Relaxed structures: β-AlGaO3/β-Al1.5Ga0.5O3 on β-Al0.5Ga1.5O3(001)

Each layer is strained to the substrate's lattice, and an alloy is one ordered cell. In a superlattice, the layers' middles were held while the interfaces relaxed.

A superlattice of the two layers (Al25Ga15O60), relaxed in r2SCAN:
100
Lattice="12.142 0 0 0 3.007 0 5.0583 0 27.3636" pbc="T T T"
O 1.745 0 0.631
O 7.888 1.504 0.619
Al 10.787 0 1.111
Ga 4.706 1.504 1.132
O 5.738 0 1.427
O 11.71 1.504 1.384
Al 7.604 0 1.724
Al 1.433 1.504 1.724
O 9.454 0 2.34
O 3.281 1.504 2.363
O 1.278 0 3.099
O 7.456 1.504 3.08
Al 3.133 0 3.71
Al 9.297 1.504 3.729
O 4.992 0 4.008
O 11.168 1.504 4.026
Al 12.078 0 4.311
Ga 6.021 1.504 4.296
O 9.018 0 4.847
O 2.842 1.504 4.816
O 12.452 0 6.032
O 6.485 1.504 6.063
Al 9.391 0 6.568
Ga 3.306 1.504 6.583
O 10.303 1.504 6.846
O 4.338 0 6.873
Al 12.171 1.504 7.145
Al 6.203 0 7.169
O 8.048 0 7.783
O 1.868 1.504 7.794
O 12.014 0 8.535
O 6.052 1.504 8.523
Al 1.717 0 9.149
Al 7.891 1.504 9.173
O 3.582 0 9.444
O 9.759 1.504 9.472
Al 10.671 0 9.746
Ga 4.613 1.504 9.732
O 7.616 0 10.293
O 13.577 1.504 10.253
O 11.055 0 11.463
O 5.07 1.504 11.498
Al 7.983 0 12.019
Ga 14.043 1.504 12.019
O 2.926 0 12.309
O 8.9 1.504 12.305
Al 4.779 0 12.6
Al 10.78 1.504 12.576
O 6.62 0 13.218
O 12.622 1.504 13.241
O 10.649 0 13.943
O 4.618 1.504 13.955
Al 12.473 0 14.599
Al 6.434 1.504 14.6
O 14.327 0 14.909
O 8.265 1.504 14.934
Ga 9.284 0 15.224
Ga 3.214 1.504 15.208
O 6.119 0 15.703
O 12.17 1.504 15.709
O 9.719 0 16.998
O 3.642 1.504 16.988
Ga 6.538 0 17.487
Ga 12.608 1.504 17.488
O 13.631 0 17.791
O 7.56 1.504 17.791
Al 15.475 0 18.095
Al 9.404 1.504 18.095
O 5.15 0 18.754
O 11.221 1.504 18.754
O 9.245 0 19.455
O 15.316 1.504 19.455
Al 11.062 0 20.113
Al 4.991 1.504 20.113
O 12.906 0 20.418
O 6.835 1.504 20.418
Ga 7.857 0 20.717
Ga 13.928 1.504 20.717
O 4.682 0 21.218
O 10.753 1.504 21.218
O 8.287 0 22.497
O 14.358 1.504 22.497
Ga 5.112 0 22.997
Ga 11.183 1.504 22.997
O 12.208 0 23.3
O 6.137 1.504 23.288
Al 14.056 0 23.602
Al 7.977 1.504 23.596
O 15.866 0 24.263
O 9.793 1.504 24.257
O 7.818 0 24.956
O 13.895 1.504 24.97
Al 9.631 0 25.615
Al 15.707 1.504 25.638
O 11.472 0 25.918
O 5.411 1.504 25.898
Ga 6.422 0 26.205
Ga 12.494 1.504 26.212
O 9.322 1.504 26.72
O 15.432 0 26.762
